Relaxed structures from a DFT study of the C vacancy at the C core of the basal 90° Shockley partial in SiC (P63mc)

They can include metastable forms and reference structures, such as a clean host or a free molecule. Learned potentials proposed many of the starting structures, and made any amorphous part.

The defect in the dipole's cell (C447Si448, charge -1, net moment 1 μB), relaxed in r2SCAN:
895
Lattice="19.5527 -20.1928 -1.5565 17.7566 20.1928 1.5522 0 0 12.3107" pbc="T T T"
C 17.578 -17.964 -0.011
Si 19.371 -17.343 -0.005
C 19.455 -15.449 -0.007
Si 15.939 -14.791 -0.009
Si 21.245 -14.827 -0.008
C 15.969 -12.901 -0.01
C 21.283 -12.923 -0.012
Si 14.204 -12.267 -0.011
Si 19.512 -12.288 -0.011
Si 24.856 -12.321 -0.02
C 14.201 -10.393 -0.013
C 19.52 -10.396 -0.012
C 24.866 -10.406 -0.015
Si 12.426 -9.775 -0.013
Si 17.741 -9.762 -0.012
Si 23.085 -9.761 -0.013
Si 28.433 -9.77 -0.017
C 12.406 -7.9 -0.018
C 17.719 -7.87 -0.013
C 23.076 -7.848 -0.012
C 28.441 -7.837 -0.01
Si 8.882 -7.33 -0.026
Si 14.166 -7.267 -0.016
Si 19.488 -7.24 -0.013
Si 24.858 -7.203 -0.01
Si 30.233 -7.211 -0.018
C 8.883 -5.48 -0.043
C 14.122 -5.392 -0.017
C 19.436 -5.35 -0.013
C 24.829 -5.289 -0.006
C 30.259 -5.292 -0.021
Si 5.407 -4.807 -0.005
Si 10.613 -4.802 -0.028
Si 15.866 -4.739 -0.015
Si 21.2 -4.707 -0.014
Si 32.079 -4.691 -0.01
Si 26.618 -4.621 0.029
C 5.487 -2.925 0.006
C 10.593 -2.934 -0.032
C 15.765 -2.85 -0.014
C 21.087 -2.811 -0.017
C 32.161 -2.785 -0.014
Si 3.791 -2.239 0.025
Si 8.891 -2.209 -0.043
Si 13.97 -2.238 -0.022
Si 19.265 -2.197 -0.014
Si 24.643 -2.117 0.009
Si 30.374 -2.108 -0.028
C 13.765 -0.358 -0.002
C 19.061 -0.312 -0.012
C 36.01 -0.304 -0.002
C 26.565 -2.686 0.09
C 4.068 -0.35 0.078
Si 5.968 0.229 0.127
Si 27.172 0.539 0.369
Si 9.291 0.026 1.262
C 8.039 -3.051 1.437
Si 25.081 0.535 1.4
C 8.947 2.014 1.409
C 20.23 -17.981 1.537
C 22.12 -15.469 1.532
C 16.806 -15.43 1.529
Si 23.923 -14.86 1.524
Si 18.585 -14.808 1.53
C 13.325 -12.877 1.529
C 18.622 -12.911 1.528
C 23.954 -12.946 1.522
Si 16.856 -12.277 1.527
Si 22.18 -12.3 1.526
C 11.547 -10.402 1.527
C 16.858 -10.394 1.526
C 22.191 -10.398 1.526
C 27.539 -10.418 1.521
Si 9.772 -9.795 1.527
Si 15.082 -9.767 1.526
Si 20.408 -9.763 1.527
Si 25.761 -9.762 1.524
C 9.761 -7.931 1.518
C 15.059 -7.885 1.522
C 20.391 -7.863 1.526
C 25.762 -7.837 1.528
Si 11.519 -7.294 1.519
Si 16.821 -7.25 1.524
Si 22.167 -7.228 1.527
Si 27.548 -7.194 1.533
C 6.246 -5.461 1.533
C 11.491 -5.425 1.514
C 16.769 -5.367 1.523
C 22.119 -5.333 1.527
C 27.556 -5.272 1.545
Si 8.018 -4.877 1.485
Si 13.232 -4.769 1.52
Si 18.523 -4.723 1.524
Si 23.892 -4.678 1.53
Si 29.383 -4.659 1.532
C 13.155 -2.886 1.525
C 18.41 -2.831 1.524
C 23.777 -2.783 1.532
C 29.454 -2.76 1.533
Si 11.381 -2.289 1.511
Si 16.602 -2.212 1.525
Si 21.939 -2.175 1.527
Si 33.115 -2.174 1.529
C 11.119 -0.421 1.527
C 16.389 -0.328 1.539
C 21.697 -0.293 1.523
C 33.358 -0.28 1.502
Si 14.554 0.284 1.548
Si 19.897 0.329 1.529
Si 35.161 0.337 1.527
Si 29.926 0.396 1.525
C 14.386 2.178 1.533
C 19.73 2.221 1.532
C 24.914 2.387 1.548
Si 10.739 2.707 1.493
Si 5.187 2.782 1.549
Si 16.154 2.819 1.532
Si 21.472 2.866 1.534
Si 31.858 2.897 1.546
C 10.678 4.629 1.521
C 5.251 4.686 1.538
C 16.07 4.711 1.534
C 21.399 4.75 1.542
C 31.921 4.783 1.545
Si 7.063 5.284 1.505
Si 12.463 5.296 1.528
Si 17.839 5.354 1.537
Si 23.149 5.406 1.55
Si 28.427 5.464 1.549
C 7.08 7.214 1.524
C 12.441 7.214 1.535
C 17.799 7.25 1.541
C 23.12 7.285 1.548
C 28.426 7.328 1.544
Si 10.653 7.841 1.532
Si 16.012 7.867 1.539
Si 21.343 7.889 1.544
Si 26.651 7.924 1.55
C 10.657 9.764 1.539
C 16.006 9.763 1.543
C 21.329 9.767 1.544
C 26.643 9.784 1.542
Si 14.228 10.398 1.542
Si 19.558 10.397 1.545
Si 24.868 10.393 1.544
C 14.25 12.306 1.547
C 19.57 12.287 1.548
C 24.866 12.26 1.544
Si 16.038 12.928 1.548
Si 21.346 12.901 1.549
C 2.883 -2.872 1.555
Si 6.356 -2.366 1.568
Si 27.661 -2.094 1.606
C 1.345 -0.319 1.556
Si 3.158 0.297 1.573
C 3.354 2.189 1.556
C 30.083 2.29 1.559
Si 26.664 2.994 1.601
C 26.667 4.85 1.573
C 16.093 14.823 1.553
C 21.386 14.781 1.553
Si 17.89 15.449 1.555
C 18.001 17.345 1.563
Si 16.255 17.994 1.557
C 28.155 -0.239 1.737
C 6.728 -0.535 1.808
C 8.232 -0.561 2.613
C 8.873 -5.483 3.042
Si 8.78 -2.38 2.968
Si 24.684 -2.121 3.041
C 24.415 -0.237 2.996
C 30.819 -0.248 3.015
Si 22.559 0.36 3.042
Si 7.935 2.684 2.975
C 7.955 4.619 3.024
C 17.574 -17.964 3.069
Si 19.368 -17.342 3.074
C 19.453 -15.448 3.07
Si 15.95 -14.778 3.069
Si 21.244 -14.826 3.07
C 15.976 -12.893 3.068
C 21.282 -12.923 3.066
Si 14.207 -12.269 3.069
Si 19.511 -12.288 3.067
Si 24.857 -12.321 3.059
C 14.204 -10.396 3.066
C 19.519 -10.396 3.066
C 24.867 -10.406 3.063
Si 12.428 -9.781 3.063
Si 17.74 -9.764 3.065
Si 23.085 -9.761 3.065
Si 28.432 -9.769 3.063
C 12.411 -7.91 3.054
C 17.718 -7.871 3.064
C 23.076 -7.849 3.066
C 28.441 -7.837 3.073
Si 8.88 -7.336 3.057
Si 14.168 -7.273 3.059
Si 19.487 -7.241 3.065
Si 24.859 -7.204 3.066
Si 30.233 -7.211 3.075
C 14.126 -5.398 3.056
C 19.433 -5.352 3.064
C 24.832 -5.293 3.066
C 30.261 -5.292 3.084
Si 5.402 -4.821 3.083
Si 10.609 -4.818 3.051
Si 15.868 -4.74 3.061
Si 21.198 -4.709 3.065
Si 32.086 -4.699 3.076
Si 26.622 -4.624 3.074
C 5.476 -2.946 3.106
C 10.562 -2.929 3.053
C 15.765 -2.849 3.063
C 21.081 -2.816 3.063
C 32.181 -2.803 3.081
C 26.573 -2.69 3.077
Si 3.773 -2.25 3.1
Si 13.969 -2.243 3.066
Si 19.262 -2.198 3.063
Si 30.412 -2.112 3.071
C 3.957 -0.353 3.126
C 13.687 -0.363 3.107
C 19.05 -0.314 3.06
C 35.997 -0.302 3.078
Si 11.796 0.217 3.135
Si 0.502 0.32 3.098
Si 17.247 0.312 3.065
Si 32.563 0.362 3.054
C 6.059 2.12 3.081
C 11.658 2.113 3.068
C 17.076 2.205 3.067
C 22.359 2.247 3.075
C 32.71 2.257 3.078
C 27.528 2.379 3.147
Si 2.489 2.826 3.098
Si 13.45 2.775 3.07
Si 18.828 2.843 3.069
Si 24.073 2.931 3.098
Si 34.486 2.872 3.079
Si 29.278 3.002 3.093
C 13.376 4.676 3.07
C 18.744 4.731 3.075
C 24.033 4.803 3.099
C 29.301 4.855 3.083
Si 9.758 5.259 3.055
Si 15.156 5.33 3.073
Si 20.502 5.374 3.079
Si 25.784 5.449 3.107
Si 31.07 5.442 3.083
C 9.758 7.195 3.07
C 15.122 7.236 3.077
C 20.465 7.263 3.082
C 25.771 7.315 3.092
Si 7.979 7.849 3.067
Si 13.331 7.852 3.076
Si 18.684 7.878 3.08
Si 23.995 7.908 3.087
Si 29.31 7.928 3.083
C 13.331 9.762 3.08
C 18.672 9.765 3.082
C 23.983 9.773 3.083
Si 11.552 10.412 3.079
Si 16.898 10.398 3.082
Si 22.21 10.392 3.084
C 11.567 12.339 3.084
C 16.917 12.296 3.086
C 22.213 12.269 3.087
Si 13.365 12.948 3.084
Si 18.698 12.918 3.088
Si 23.986 12.87 3.084
C 13.409 14.849 3.087
C 18.75 14.807 3.093
Si 20.536 15.427 3.095
Si 15.22 15.466 3.091
C 15.325 17.365 3.093
Si 18.909 17.978 3.103
Si 5.751 0.232 3.179
Si 27.877 0.566 3.442
Si 8.309 0.203 4.352
C 8.041 -3.022 4.547
Si 29.97 0.542 4.473
C 8.789 2.071 4.514
C 20.229 -17.979 4.614
C 22.12 -15.467 4.609
C 16.804 -15.433 4.608
Si 23.923 -14.856 4.603
Si 18.585 -14.809 4.61
C 13.323 -12.884 4.608
C 18.622 -12.912 4.607
C 23.955 -12.944 4.599
Si 16.856 -12.277 4.607
Si 22.18 -12.299 4.604
C 11.55 -10.403 4.604
C 16.858 -10.394 4.606
C 22.191 -10.397 4.604
C 27.538 -10.418 4.599
Si 9.772 -9.803 4.604
Si 15.082 -9.767 4.604
Si 20.409 -9.762 4.604
Si 25.761 -9.761 4.603
C 9.764 -7.943 4.594
C 15.058 -7.885 4.601
C 20.392 -7.861 4.604
C 25.76 -7.835 4.606
Si 11.524 -7.313 4.591
Si 16.82 -7.251 4.602
Si 22.169 -7.225 4.604
Si 27.543 -7.184 4.612
C 6.249 -5.468 4.613
C 11.502 -5.452 4.582
C 16.769 -5.368 4.601
C 22.126 -5.327 4.604
C 27.534 -5.248 4.624
Si 8.014 -4.875 4.582
Si 13.242 -4.79 4.597
Si 18.523 -4.724 4.602
Si 23.903 -4.671 4.603
Si 29.338 -4.608 4.609
C 2.878 -2.868 4.637
C 13.177 -2.912 4.599
C 18.412 -2.833 4.602
C 23.811 -2.768 4.594
C 29.337 -2.632 4.606
Si 11.406 -2.361 4.616
Si 6.363 -2.303 4.641
Si 16.609 -2.214 4.601
Si 21.951 -2.173 4.595
Si 33.126 -2.175 4.612
C 1.348 -0.318 4.648
C 16.41 -0.329 4.601
C 21.7 -0.293 4.57
C 33.359 -0.282 4.609
Si 14.594 0.287 4.606
Si 19.899 0.328 4.587
Si 35.159 0.337 4.621
Si 25.121 0.387 4.596
C 3.363 2.186 4.643
C 14.403 2.181 4.6
C 19.727 2.221 4.605
C 24.961 2.286 4.63
C 30.141 2.393 4.622
Si 10.683 2.674 4.586
Si 5.201 2.776 4.64
Si 16.165 2.823 4.605
Si 21.466 2.866 4.61
Si 31.892 2.94 4.619
C 10.655 4.612 4.601
C 5.255 4.681 4.62
C 16.075 4.714 4.61
C 21.397 4.752 4.617
C 26.664 4.837 4.649
C 31.941 4.812 4.62
Si 7.066 5.279 4.588
Si 12.452 5.288 4.607
Si 17.842 5.356 4.614
Si 23.143 5.419 4.626
Si 28.427 5.453 4.632
C 7.081 7.211 4.603
C 12.436 7.211 4.613
C 17.801 7.251 4.618
C 23.116 7.292 4.625
C 28.427 7.321 4.624
Si 10.652 7.845 4.609
Si 16.014 7.868 4.616
Si 21.34 7.891 4.622
Si 26.652 7.92 4.628
C 10.657 9.767 4.616
C 16.007 9.764 4.619
C 21.326 9.767 4.623
C 26.644 9.78 4.619
Si 14.228 10.401 4.618
Si 19.556 10.396 4.623
Si 24.868 10.388 4.622
C 14.249 12.309 4.623
C 19.567 12.285 4.626
C 24.864 12.255 4.621
Si 16.038 12.929 4.625
Si 21.343 12.897 4.627
C 16.092 14.824 4.629
C 21.381 14.776 4.633
Si 17.888 15.45 4.633
C 17.998 17.348 4.64
Si 16.25 17.994 4.634
Si 27.381 -2.065 4.672
C 6.56 -0.408 4.731
Si 3.167 0.295 4.679
Si 26.67 2.976 4.674
C 11.017 -0.532 4.8
C 26.896 -0.233 4.797
C 9.485 -0.561 5.524
Si 8.97 -2.388 6.004
C 17.578 -17.964 6.146
C 19.455 -15.449 6.149
Si 15.939 -14.792 6.146
Si 21.245 -14.826 6.149
C 15.969 -12.901 6.145
C 21.283 -12.923 6.144
Si 14.205 -12.268 6.145
Si 19.512 -12.288 6.145
Si 24.857 -12.321 6.138
C 14.203 -10.396 6.143
C 19.52 -10.395 6.143
C 24.866 -10.405 6.141
Si 12.427 -9.781 6.144
Si 17.741 -9.762 6.143
Si 23.085 -9.761 6.143
Si 28.432 -9.769 6.139
C 12.408 -7.909 6.139
C 17.718 -7.87 6.142
C 23.076 -7.848 6.144
C 28.441 -7.837 6.146
Si 8.881 -7.349 6.133
Si 14.167 -7.274 6.142
Si 19.488 -7.24 6.142
Si 24.858 -7.203 6.145
Si 30.233 -7.21 6.138
C 8.887 -5.505 6.112
C 14.127 -5.4 6.141
C 19.436 -5.351 6.141
C 24.829 -5.289 6.149
C 30.259 -5.291 6.135
Si 10.641 -4.88 6.14
Si 15.871 -4.743 6.141
Si 21.201 -4.707 6.141
Si 32.08 -4.691 6.146
C 10.653 -3.053 6.141
C 15.776 -2.854 6.142
C 21.089 -2.812 6.137
C 32.161 -2.785 6.141
Si 13.988 -2.248 6.142
Si 19.268 -2.197 6.138
Si 30.374 -2.108 6.127
C 13.799 -0.362 6.149
C 19.07 -0.312 6.135
C 24.237 -0.262 6.1
C 30.641 -0.215 6.08
Si 17.258 0.312 6.139
Si 22.492 0.35 6.122
Si 32.496 0.372 6.127
C 11.699 2.123 6.118
C 17.078 2.206 6.144
C 22.349 2.246 6.146
Si 7.956 2.714 6.102
Si 13.473 2.793 6.133
Si 18.831 2.842 6.147
C 7.96 4.638 6.128
C 13.387 4.689 6.144
Si 9.762 5.275 6.139
Si 15.163 5.337 6.148
C 9.76 7.205 6.147
Si 7.979 7.85 6.147
Si 19.371 -17.343 6.152
Si 5.402 -4.814 6.15
Si 26.618 -4.621 6.185
C 5.474 -2.933 6.16
C 26.565 -2.686 6.245
Si 3.78 -2.239 6.182
Si 24.643 -2.117 6.164
C 4.029 -0.347 6.238
C 36.007 -0.304 6.155
Si 12 0.228 6.182
Si 0.497 0.321 6.177
C 6.095 2.138 6.195
C 32.698 2.258 6.157
C 27.516 2.356 6.226
Si 2.486 2.83 6.176
Si 24.068 2.935 6.152
Si 34.481 2.869 6.161
Si 29.269 2.95 6.176
C 18.746 4.73 6.153
C 24.03 4.805 6.158
C 29.294 4.824 6.17
Si 20.504 5.374 6.157
Si 25.784 5.446 6.181
Si 31.064 5.43 6.161
C 15.126 7.24 6.154
C 20.465 7.262 6.16
C 25.771 7.313 6.169
Si 13.335 7.856 6.151
Si 18.684 7.878 6.158
Si 23.995 7.906 6.165
Si 29.311 7.928 6.16
C 13.333 9.763 6.155
C 18.671 9.765 6.161
C 23.983 9.771 6.162
Si 11.554 10.408 6.157
Si 16.897 10.398 6.16
Si 22.21 10.39 6.162
C 11.573 12.328 6.162
C 16.915 12.297 6.164
C 22.213 12.268 6.165
Si 13.367 12.945 6.164
Si 18.697 12.918 6.166
Si 23.987 12.864 6.163
C 13.415 14.846 6.169
C 18.747 14.807 6.171
Si 20.533 15.429 6.175
Si 15.223 15.465 6.17
C 15.331 17.363 6.174
Si 18.905 17.979 6.185
Si 5.902 0.24 6.304
Si 27.171 0.539 6.525
Si 9.433 0.2 7.345
Si 8.025 -4.867 7.633
C 8.066 -3.027 7.551
Si 25.08 0.535 7.556
C 8.987 2.09 7.568
C 20.23 -17.98 7.695
C 22.12 -15.469 7.69
C 16.806 -15.43 7.685
Si 23.924 -14.86 7.683
Si 18.585 -14.807 7.685
C 13.325 -12.877 7.685
C 18.622 -12.911 7.684
C 23.954 -12.946 7.679
Si 16.856 -12.277 7.683
Si 22.18 -12.299 7.683
C 11.548 -10.402 7.685
C 16.858 -10.394 7.682
C 22.191 -10.398 7.682
C 27.54 -10.417 7.678
Si 9.771 -9.797 7.686
Si 15.082 -9.768 7.683
Si 20.408 -9.763 7.682
Si 25.761 -9.762 7.68
C 9.761 -7.933 7.68
C 15.059 -7.886 7.681
C 20.391 -7.863 7.682
C 25.762 -7.837 7.683
Si 11.526 -7.312 7.686
Si 16.821 -7.252 7.681
Si 22.167 -7.228 7.682
Si 27.548 -7.193 7.689
C 6.252 -5.456 7.685
C 11.505 -5.455 7.688
C 16.771 -5.368 7.68
C 22.119 -5.333 7.682
C 27.556 -5.271 7.701
Si 13.238 -4.776 7.68
Si 18.526 -4.725 7.68
Si 23.892 -4.678 7.686
Si 29.383 -4.659 7.688
C 2.882 -2.872 7.713
C 13.171 -2.89 7.682
C 18.418 -2.833 7.678
C 23.777 -2.783 7.687
C 29.454 -2.76 7.689
Si 6.369 -2.357 7.696
Si 11.398 -2.298 7.67
Si 16.615 -2.213 7.681
Si 21.94 -2.176 7.682
Si 33.115 -2.174 7.686
C 11.191 -0.413 7.702
C 1.34 -0.318 7.718
C 16.427 -0.328 7.68
C 21.697 -0.293 7.678
C 33.358 -0.28 7.659
Si 3.152 0.299 7.741
Si 14.616 0.289 7.691
Si 19.898 0.328 7.684
Si 35.16 0.337 7.685
Si 29.926 0.396 7.68
C 3.354 2.192 7.717
C 14.401 2.184 7.677
C 19.729 2.221 7.687
C 30.083 2.29 7.714
C 24.913 2.387 7.704
Si 5.189 2.788 7.714
Si 10.771 2.757 7.656
Si 16.164 2.825 7.683
Si 21.471 2.866 7.689
Si 31.858 2.897 7.701
C 5.251 4.691 7.698
C 10.695 4.66 7.674
C 16.076 4.717 7.688
C 21.399 4.75 7.697
C 26.667 4.85 7.729
C 31.921 4.783 7.7
Si 7.065 5.285 7.674
Si 12.475 5.314 7.685
Si 17.842 5.357 7.692
Si 23.149 5.406 7.705
Si 28.427 5.463 7.704
C 7.081 7.215 7.686
C 12.446 7.226 7.69
C 17.801 7.252 7.696
C 23.12 7.284 7.704
C 28.427 7.328 7.699
Si 10.655 7.846 7.689
Si 16.015 7.87 7.694
Si 21.343 7.888 7.7
Si 26.652 7.921 7.706
C 10.657 9.767 7.695
C 16.007 9.765 7.698
C 21.328 9.765 7.701
C 26.644 9.781 7.699
Si 14.228 10.399 7.698
Si 19.557 10.396 7.701
Si 24.867 10.386 7.701
C 14.249 12.307 7.702
C 19.568 12.286 7.704
C 24.864 12.251 7.7
Si 16.038 12.928 7.704
Si 21.344 12.898 7.704
C 16.092 14.823 7.709
C 21.382 14.778 7.709
Si 17.888 15.449 7.712
C 17.998 17.345 7.721
Si 16.253 17.994 7.714
Si 27.661 -2.094 7.762
Si 26.664 2.994 7.756
C 6.728 -0.52 7.899
C 28.155 -0.239 7.892
C 8.255 -0.517 8.563
Si 8.811 -2.312 9.094
Si 7.968 2.655 9.149
C 17.573 -17.963 9.225
Si 19.367 -17.341 9.229
C 19.452 -15.448 9.226
Si 15.949 -14.778 9.224
Si 21.243 -14.825 9.225
C 15.975 -12.893 9.223
C 21.282 -12.922 9.222
Si 14.207 -12.269 9.225
Si 19.511 -12.288 9.223
Si 24.859 -12.323 9.215
C 14.204 -10.396 9.223
C 19.519 -10.396 9.222
C 24.868 -10.407 9.219
Si 12.429 -9.78 9.224
Si 17.74 -9.763 9.221
Si 23.086 -9.762 9.22
Si 28.433 -9.769 9.219
C 12.412 -7.91 9.223
C 17.718 -7.872 9.22
C 23.077 -7.849 9.221
C 28.441 -7.836 9.228
Si 8.878 -7.318 9.215
Si 14.168 -7.27 9.219
Si 19.487 -7.241 9.221
Si 24.859 -7.204 9.222
Si 30.233 -7.211 9.23
C 8.871 -5.457 9.199
C 14.128 -5.395 9.217
C 19.434 -5.352 9.22
C 24.832 -5.292 9.222
C 30.261 -5.292 9.24
Si 5.41 -4.812 9.234
Si 10.611 -4.801 9.205
Si 15.871 -4.739 9.219
Si 21.199 -4.709 9.221
Si 32.086 -4.699 9.231
Si 26.621 -4.624 9.229
C 5.495 -2.939 9.246
C 10.566 -2.922 9.19
C 15.776 -2.851 9.219
C 21.082 -2.817 9.22
C 32.18 -2.803 9.237
C 26.572 -2.69 9.232
Si 13.985 -2.233 9.223
Si 19.264 -2.199 9.22
Si 24.683 -2.121 9.196
Si 30.412 -2.112 9.226
C 13.787 -0.352 9.22
C 19.054 -0.315 9.217
C 35.998 -0.302 9.236
C 24.413 -0.237 9.152
C 30.818 -0.248 9.171
Si 17.253 0.312 9.223
Si 22.556 0.36 9.198
Si 32.562 0.362 9.21
C 6.08 2.122 9.233
C 11.699 2.135 9.202
C 17.076 2.206 9.223
C 22.358 2.247 9.231
C 32.71 2.257 9.234
Si 13.47 2.79 9.22
Si 18.828 2.843 9.225
Si 34.485 2.872 9.235
Si 29.277 3.002 9.249
C 7.968 4.605 9.192
C 13.39 4.689 9.223
C 18.745 4.731 9.23
C 29.301 4.855 9.239
Si 9.766 5.261 9.216
Si 15.164 5.338 9.229
Si 20.503 5.375 9.235
Si 31.07 5.442 9.239
C 9.76 7.198 9.226
C 15.126 7.241 9.233
C 20.465 7.263 9.238
C 25.771 7.315 9.249
Si 7.981 7.85 9.225
Si 13.335 7.856 9.233
Si 18.684 7.879 9.236
Si 23.995 7.907 9.244
Si 29.31 7.928 9.24
C 13.332 9.765 9.237
C 18.672 9.765 9.239
C 23.983 9.773 9.241
Si 11.552 10.413 9.235
Si 16.898 10.398 9.238
Si 22.211 10.393 9.24
C 11.567 12.339 9.24
C 16.917 12.297 9.242
C 22.215 12.271 9.242
Si 13.365 12.948 9.24
Si 18.698 12.918 9.244
Si 23.988 12.873 9.238
C 13.409 14.849 9.243
C 18.75 14.807 9.25
Si 15.219 15.466 9.247
C 15.324 17.365 9.25
Si 3.788 -2.246 9.25
C 3.986 -0.351 9.278
Si 5.804 0.233 9.323
Si 11.934 0.235 9.259
Si 0.503 0.32 9.258
C 27.528 2.379 9.303
Si 2.49 2.827 9.256
Si 24.073 2.931 9.254
C 24.033 4.803 9.255
Si 25.784 5.449 9.263
Si 20.536 15.428 9.252
Si 18.908 17.979 9.261
Si 27.876 0.566 9.598
Si 8.513 0.073 10.412
Si 29.969 0.542 10.628
C 9.762 -7.93 10.749
C 11.492 -5.422 10.745
Si 8.028 -4.816 10.745
C 8.072 -2.938 10.718
C 13.157 -2.894 10.748
Si 11.378 -2.255 10.735
C 21.698 -0.293 10.729
Si 19.895 0.328 10.748
C 8.846 2.003 10.687
Si 10.71 2.652 10.734
Si 7.073 5.268 10.745
C 20.23 -17.979 10.767
C 22.12 -15.468 10.763
C 16.803 -15.432 10.764
Si 23.923 -14.86 10.755
Si 18.584 -14.809 10.765
C 13.322 -12.883 10.763
C 18.622 -12.912 10.763
C 23.954 -12.946 10.753
Si 16.856 -12.277 10.763
Si 22.18 -12.3 10.759
C 11.548 -10.401 10.761
C 16.858 -10.394 10.761
C 22.191 -10.398 10.759
C 27.539 -10.42 10.754
Si 9.772 -9.794 10.759
Si 15.082 -9.766 10.76
Si 20.409 -9.762 10.76
Si 25.762 -9.762 10.758
C 15.059 -7.883 10.758
C 20.393 -7.861 10.759
C 25.761 -7.836 10.762
Si 11.52 -7.29 10.753
Si 16.821 -7.25 10.759
Si 22.17 -7.225 10.76
Si 27.544 -7.184 10.767
C 6.263 -5.444 10.768
C 16.77 -5.367 10.758
C 22.126 -5.327 10.76
C 27.534 -5.248 10.78
Si 13.234 -4.765 10.751
Si 18.523 -4.724 10.759
Si 23.903 -4.671 10.759
Si 29.338 -4.608 10.764
C 2.889 -2.866 10.789
C 18.413 -2.832 10.759
C 23.811 -2.768 10.751
C 29.336 -2.632 10.761
Si 6.374 -2.287 10.784
Si 16.609 -2.213 10.76
Si 21.95 -2.173 10.752
Si 33.126 -2.175 10.767
Si 27.38 -2.065 10.828
C 6.65 -0.411 10.85
C 11.174 -0.441 10.752
C 1.362 -0.318 10.803
C 16.415 -0.328 10.764
C 33.358 -0.282 10.765
Si 3.191 0.293 10.831
Si 14.598 0.286 10.766
Si 35.158 0.338 10.777
Si 25.121 0.387 10.752
C 3.37 2.184 10.797
C 14.404 2.183 10.76
C 19.724 2.221 10.763
C 24.96 2.286 10.785
C 30.141 2.393 10.777
Si 5.211 2.767 10.789
Si 16.163 2.823 10.763
Si 21.465 2.866 10.767
Si 31.892 2.94 10.775
Si 26.67 2.976 10.83
C 10.664 4.604 10.752
C 5.259 4.676 10.775
C 16.077 4.715 10.767
C 21.396 4.752 10.773
C 26.664 4.837 10.805
C 31.94 4.812 10.776
Si 12.456 5.286 10.761
Si 17.843 5.356 10.77
Si 23.142 5.419 10.782
Si 28.427 5.453 10.788
C 7.083 7.205 10.759
C 12.438 7.21 10.767
C 17.802 7.252 10.774
C 23.116 7.293 10.781
C 28.426 7.322 10.78
Si 10.653 7.843 10.766
Si 16.015 7.869 10.773
Si 21.34 7.893 10.778
Si 26.652 7.922 10.785
C 10.657 9.765 10.772
C 16.007 9.765 10.776
C 21.328 9.769 10.779
C 26.643 9.781 10.777
Si 14.229 10.401 10.775
Si 19.557 10.398 10.779
Si 24.869 10.393 10.778
C 14.249 12.309 10.779
C 19.57 12.287 10.782
C 24.866 12.262 10.777
Si 16.038 12.929 10.781
Si 21.346 12.901 10.782
C 16.092 14.824 10.785
C 21.387 14.779 10.787
Si 17.889 15.451 10.789
C 17.999 17.348 10.797
Si 16.251 17.994 10.791
C 26.896 -0.233 10.952
C 30.64 -0.215 12.235
Si 7.965 2.668 12.245
C 24.236 -0.262 12.255
Si 11.924 0.227 12.266
Si 0.501 0.321 12.328
Si 17.243 0.311 12.306
Si 22.492 0.351 12.278
Si 32.495 0.372 12.282
C 6.104 2.126 12.345
C 11.697 2.124 12.279
C 17.073 2.205 12.305
C 22.349 2.246 12.302
C 32.698 2.258 12.313
Si 2.488 2.829 12.327
Si 13.465 2.785 12.292
Si 18.827 2.84 12.305
Si 24.068 2.936 12.307
Si 34.481 2.87 12.316
Si 29.269 2.951 12.332
C 7.966 4.612 12.279
C 13.385 4.684 12.3
C 18.744 4.729 12.309
C 24.03 4.805 12.313
C 29.294 4.824 12.325
Si 9.763 5.257 12.289
Si 15.16 5.334 12.304
Si 20.502 5.373 12.313
Si 25.784 5.447 12.337
Si 31.063 5.431 12.317
C 9.76 7.195 12.302
C 15.125 7.238 12.309
C 20.465 7.262 12.316
C 25.77 7.314 12.325
Si 7.981 7.847 12.3
Si 13.333 7.851 12.307
Si 18.684 7.878 12.314
Si 23.995 7.908 12.32
Si 29.31 7.93 12.317
C 13.333 9.76 12.312
C 18.672 9.765 12.316
C 23.984 9.775 12.317
Si 11.554 10.407 12.312
Si 16.898 10.398 12.316
Si 22.213 10.396 12.318
C 11.573 12.327 12.318
C 16.917 12.297 12.32
C 22.219 12.276 12.32
Si 13.367 12.945 12.32
Si 18.698 12.919 12.321
Si 23.995 12.882 12.318
C 13.415 14.846 12.325
C 18.751 14.808 12.326
Si 20.539 15.431 12.329
Si 15.223 15.465 12.325
C 15.331 17.363 12.33
Si 18.913 17.979 12.339
C 27.516 2.356 12.381
